Relaxed structures: AlOCl on ZrS2

In the stack, the two sheets are strained by up to about 3% to share a cell.

The stack (Al26Cl26O26S24Zr12), relaxed in r2SCAN+rVV10:
114
Lattice="11.1542 0 0 0.0112 12.8975 0 0 0 25.2021" pbc="T T F"
S 0.001 2.147 7.019
S 3.72 2.148 7.019
S 7.439 2.148 7.019
S 1.863 5.375 7.02
S 5.583 5.376 7.02
S 9.3 5.375 7.021
S 0.007 8.597 7.02
S 3.726 8.597 7.02
S 7.444 8.598 7.02
S 1.869 11.823 7.021
S 5.587 11.823 7.021
S 9.305 11.823 7.021
Zr -0.001 0 8.445
Zr 3.718 0 8.444
Zr 7.436 0 8.445
Zr 1.861 3.225 8.44
Zr 5.58 3.225 8.44
Zr 9.298 3.224 8.441
Zr 0.005 6.449 8.444
Zr 3.724 6.449 8.443
Zr 7.442 6.449 8.445
Zr 1.867 9.674 8.443
Zr 5.586 9.673 8.443
Zr 9.303 9.674 8.444
S 1.856 1.074 9.854
S 5.576 1.079 9.859
S 9.293 1.073 9.865
S 0.004 4.297 9.857
S 3.724 4.302 9.852
S 7.442 4.302 9.862
S 1.868 7.521 9.864
S 5.586 7.525 9.866
S 9.303 7.521 9.869
S 11.161 10.747 9.868
S 3.725 10.751 9.865
S 7.444 10.751 9.87
Cl 5.889 0.164 13.203
Cl 2.461 1.163 13.207
Cl 10.182 2.158 13.197
Cl 6.745 3.143 13.198
Cl 3.313 4.136 13.209
Cl 11.038 5.137 13.205
Cl 7.608 6.123 13.196
Cl 4.175 7.111 13.198
Cl 0.742 8.11 13.201
Cl 8.468 9.101 13.196
Cl 5.04 10.088 13.199
Cl 1.609 11.084 13.197
Cl 9.329 12.076 13.194
Al 9.748 0.666 14.872
Al 6.317 1.658 14.876
Al 2.886 2.65 14.878
Al 10.609 3.642 14.876
Al 7.178 4.635 14.873
Al 3.747 5.627 14.875
Al 0.315 6.619 14.876
Al 8.039 7.612 14.873
Al 4.607 8.602 14.873
Al 1.176 9.595 14.874
Al 8.899 10.587 14.872
Al 5.469 11.578 14.875
Al 2.037 12.571 14.876
O 0.31 0.17 15.314
O 8.033 1.162 15.314
O 4.602 2.154 15.315
O 1.171 3.146 15.316
O 8.894 4.138 15.314
O 5.462 5.131 15.314
O 2.031 6.123 15.315
O 9.754 7.115 15.315
O 6.323 8.106 15.315
O 2.892 9.099 15.314
O 10.615 10.091 15.315
O 7.184 11.083 15.315
O 3.753 12.075 15.315
O 5.888 0.17 16.1
O 2.456 1.161 16.101
O 10.179 2.154 16.098
O 6.748 3.147 16.099
O 3.317 4.139 16.101
O 11.04 5.13 16.1
O 7.608 6.122 16.098
O 4.177 7.116 16.098
O 0.746 8.107 16.101
O 8.469 9.097 16.098
O 5.038 10.091 16.099
O 1.606 11.084 16.098
O 9.33 12.075 16.098
Al 4.172 0.665 16.54
Al 0.74 1.658 16.541
Al 8.463 2.652 16.54
Al 5.032 3.642 16.54
Al 1.601 4.635 16.54
Al 9.324 5.627 16.54
Al 5.893 6.619 16.54
Al 2.461 7.611 16.54
Al 10.184 8.603 16.54
Al 6.753 9.595 16.54
Al 3.322 10.587 16.54
Al 11.045 11.579 16.539
Al 7.614 12.571 16.54
Cl 0.309 0.17 18.213
Cl 8.033 1.162 18.214
Cl 4.601 2.153 18.214
Cl 1.172 3.146 18.214
Cl 8.893 4.139 18.213
Cl 5.463 5.13 18.214
Cl 2.031 6.123 18.213
Cl 9.754 7.115 18.213
Cl 6.323 8.107 18.215
Cl 2.892 9.098 18.213
Cl 10.615 10.09 18.213
Cl 7.183 11.083 18.213
Cl 3.753 12.075 18.213
